Relaxed surfaces of TaAlAg (P2/m)

Miller indices refer to the conventional cell with roughly a = 5.0 Å, b = 2.8 Å, c = 28.2 Å, beta = 91.1°. A slab's termination, or an adsorbate's site, needn't be the most stable one. Unless it was free, the lattice is the bulk crystal's, which may come from another functional.

A (001) slab with Ag8 beyond the crystal's formula (Ag16Al8Ta8), relaxed in r2SCAN:
32
Lattice="2.8388 0 0 0 5.0269 0 0 0 50.3314" pbc="T T F"
Ag 1.419 0.458 7.492
Ag 0 2.968 7.483
Ag 1.419 2.101 9.864
Ag 0 4.614 9.874
Ag 0 1.224 12.258
Ag 1.419 3.733 12.258
Ag 1.419 0.355 14.657
Ag 0 2.865 14.653
Al 1.419 1.954 16.953
Ta 0 4.454 17.078
Ta 0 1.054 19.312
Al 1.419 3.563 19.349
Al 1.419 0.122 21.664
Ta 0 2.633 21.671
Al 1.419 1.721 24.002
Ta 0 4.234 23.997
Ta 0 0.793 26.335
Al 1.419 3.305 26.33
Ta 0 2.394 28.66
Al 1.419 4.905 28.668
Al 1.419 1.463 30.982
Ta 0 3.973 31.02
Ta 0 0.573 33.253
Al 1.419 3.073 33.379
Ag 0 2.162 35.679
Ag 1.419 4.672 35.675
Ag 1.419 1.294 38.074
Ag 0 3.803 38.074
Ag 0 0.413 40.457
Ag 1.419 2.926 40.468
Ag 0 2.059 42.849
Ag 1.419 4.569 42.839

A (001) slab with Ag4 beyond the crystal's formula (Ag12Al8Ta8), relaxed in r2SCAN:
28
Lattice="2.8388 0 0 0 5.0269 0 0 0 45.5543" pbc="T T F"
Ag 1.419 2.026 7.484
Ag 0 4.542 7.499
Ag 0 1.161 9.884
Ag 1.419 3.673 9.882
Ag 1.419 0.296 12.275
Ag 0 2.814 12.268
Al 1.419 1.91 14.559
Ta 0 4.402 14.704
Ta 0 1.049 16.917
Al 1.419 3.552 16.971
Al 1.419 0.119 19.273
Ta 0 2.627 19.287
Al 1.419 1.723 21.617
Ta 0 4.239 21.605
Ta 0 0.788 23.95
Al 1.419 3.304 23.937
Ta 0 2.4 26.267
Al 1.419 4.908 26.282
Al 1.419 1.475 28.583
Ta 0 3.978 28.638
Ta 0 0.625 30.85
Al 1.419 3.117 30.996
Ag 0 2.213 33.286
Ag 1.419 4.731 33.279
Ag 1.419 1.354 35.672
Ag 0 3.866 35.67
Ag 0 0.484 38.055
Ag 1.419 3.001 38.071

A (001) slab with Ag14Al2 beyond the crystal's formula (Ag30Al18Ta16), relaxed in r2SCAN:
64
Lattice="5.6776 0 0 2.8388 5.0269 0 0 0 50.3314" pbc="T T F"
Ag 2.837 2.071 7.442
Ag 5.679 2.071 7.442
Ag 7.097 4.585 7.455
Al 4.258 4.585 7.574
Ag 4.258 2.95 9.837
Ag 2.836 0.432 9.852
Ag 5.681 0.432 9.852
Ag 7.097 2.947 9.861
Ag 4.258 1.316 12.243
Ag 1.419 1.32 12.252
Ag 2.838 3.827 12.254
Ag 5.678 3.827 12.254
Ag 2.84 2.186 14.652
Ag 5.677 2.186 14.652
Ag 4.258 4.702 14.653
Ag 7.097 4.698 14.661
Al 4.258 3.102 16.949
Al 7.097 3.1 16.955
Ta 2.84 0.605 17.079
Ta 5.677 0.605 17.079
Ta 2.838 3.981 19.311
Ta 5.679 3.981 19.311
Al 1.419 1.473 19.354
Al 4.258 1.473 19.354
Ta 2.839 2.402 21.674
Ta 5.677 2.402 21.674
Al 4.258 4.91 21.661
Al 7.097 4.911 21.662
Ta 2.839 0.791 23.995
Ta 5.678 0.791 23.995
Al 4.258 3.306 24.004
Al 7.097 3.306 24.004
Al 1.419 1.721 26.327
Al 4.258 1.721 26.327
Ta 2.839 4.236 26.337
Ta 5.678 4.236 26.337
Al 1.419 0.116 28.669
Al 4.258 0.117 28.671
Ta 2.839 2.625 28.657
Ta 5.677 2.625 28.657
Ta 2.838 1.046 31.021
Ta 5.679 1.046 31.021
Al 4.258 3.554 30.977
Al 7.097 3.554 30.978
Ta 2.84 4.422 33.252
Ta 5.677 4.422 33.252
Al 1.419 1.927 33.376
Al 4.258 1.924 33.383
Ag 1.419 0.329 35.67
Ag 4.258 0.325 35.679
Ag 2.84 2.84 35.679
Ag 5.677 2.84 35.679
Ag 2.838 1.2 38.077
Ag 5.678 1.2 38.077
Ag 4.258 3.711 38.089
Ag 7.097 3.707 38.079
Ag 1.419 2.08 40.47
Ag 4.258 2.076 40.494
Ag 2.836 4.595 40.479
Ag 5.681 4.595 40.479
Al 4.258 0.442 42.757
Ag 1.419 0.442 42.876
Ag 2.837 2.956 42.889
Ag 5.679 2.956 42.889

A (001) slab with Ag6Al2 beyond the crystal's formula (Ag22Al18Ta16), relaxed in r2SCAN:
56
Lattice="5.6776 0 0 2.8388 5.0269 0 0 0 45.5543" pbc="T T F"
Ag 4.259 2.989 7.445
Ag 7.096 2.989 7.445
Ag 2.839 0.472 7.471
Al 5.678 0.484 7.588
Ag 2.839 3.858 9.847
Ag 1.417 1.345 9.863
Ag 4.261 1.345 9.863
Ag 5.678 3.856 9.882
Ag 2.839 2.194 12.251
Ag 5.678 2.2 12.267
Ag 4.258 4.709 12.264
Ag 7.097 4.709 12.264
Al 4.259 3.101 14.562
Al 7.096 3.101 14.562
Ta 2.839 0.601 14.687
Ta 5.678 0.603 14.693
Ta 2.839 3.99 16.926
Ta 5.678 3.99 16.923
Al 1.42 1.481 16.963
Al 4.257 1.481 16.963
Ta 2.839 2.406 19.284
Ta 5.678 2.407 19.285
Al 4.258 4.916 19.274
Al 7.098 4.916 19.274
Ta 2.839 0.793 21.607
Ta 5.678 0.794 21.607
Al 4.258 3.308 21.615
Al 7.097 3.308 21.615
Al 1.419 1.719 23.939
Al 4.258 1.719 23.939
Ta 2.839 4.233 23.947
Ta 5.678 4.234 23.947
Al 1.419 0.111 26.28
Al 4.259 0.111 26.28
Ta 2.839 2.62 26.27
Ta 5.678 2.62 26.27
Ta 2.839 1.037 28.631
Ta 5.678 1.037 28.629
Al 4.259 3.545 28.591
Al 7.096 3.545 28.591
Ta 2.839 4.423 30.861
Ta 5.678 4.426 30.868
Al 1.42 1.925 30.992
Al 4.257 1.925 30.992
Ag 1.419 0.318 33.29
Ag 4.259 0.318 33.29
Ag 2.839 2.827 33.287
Ag 5.678 2.833 33.303
Ag 2.839 1.171 35.672
Ag 5.678 1.169 35.707
Ag 4.255 3.682 35.691
Ag 7.1 3.682 35.691
Al 2.839 4.543 37.966
Ag 1.42 2.037 38.11
Ag 4.257 2.037 38.11
Ag 5.678 4.555 38.083

A (001) slab with Ag4Al4 beyond the crystal's formula (Ag20Al20Ta16), relaxed in r2SCAN:
56
Lattice="5.0269 0 0 0 5.6776 0 0 0 45.5543" pbc="T T F"
Ag 2.112 1.505 7.413
Ag 4.629 5.598 7.443
Al 4.616 2.789 7.566
Al 2.133 4.318 7.561
Ag 1.217 0.008 9.862
Ag 3.732 1.417 9.875
Ag 1.189 2.852 9.861
Ag 3.7 4.24 9.882
Ag 2.866 0.001 12.259
Ag 0.351 1.42 12.263
Ag 2.854 2.833 12.274
Ag 0.347 4.261 12.273
Al 1.942 1.418 14.566
Al 1.944 4.259 14.571
Ta 4.445 0.001 14.686
Ta 4.446 2.838 14.691
Ta 1.046 0 16.928
Ta 1.048 2.839 16.928
Al 3.557 1.419 16.965
Al 3.557 4.259 16.963
Ta 2.626 0 19.284
Al 0.117 1.42 19.276
Ta 2.627 2.839 19.284
Al 0.116 4.257 19.277
Ta 4.233 0 21.607
Al 1.72 1.419 21.614
Ta 4.234 2.838 21.609
Al 1.72 4.258 21.614
Ta 0.794 0 23.947
Al 3.307 1.419 23.94
Ta 0.793 2.839 23.945
Al 3.307 4.258 23.94
Ta 2.401 0 26.27
Al 4.91 1.421 26.278
Ta 2.4 2.839 26.27
Al 4.91 4.257 26.278
Ta 3.981 0 28.626
Al 1.47 1.419 28.591
Ta 3.979 2.839 28.626
Al 1.47 4.259 28.59
Ta 0.58 2.84 30.863
Ta 0.582 5.677 30.869
Al 3.083 1.419 30.984
Al 3.085 4.26 30.989
Ag 4.68 1.417 33.282
Ag 2.173 2.844 33.281
Ag 4.676 4.258 33.291
Ag 2.161 5.677 33.295
Ag 1.327 1.437 35.673
Ag 3.838 2.826 35.693
Ag 1.295 4.261 35.679
Ag 3.81 5.669 35.692
Al 2.894 1.359 37.994
Al 0.41 2.888 37.988
Ag 0.398 0.079 38.111
Ag 2.915 4.173 38.142
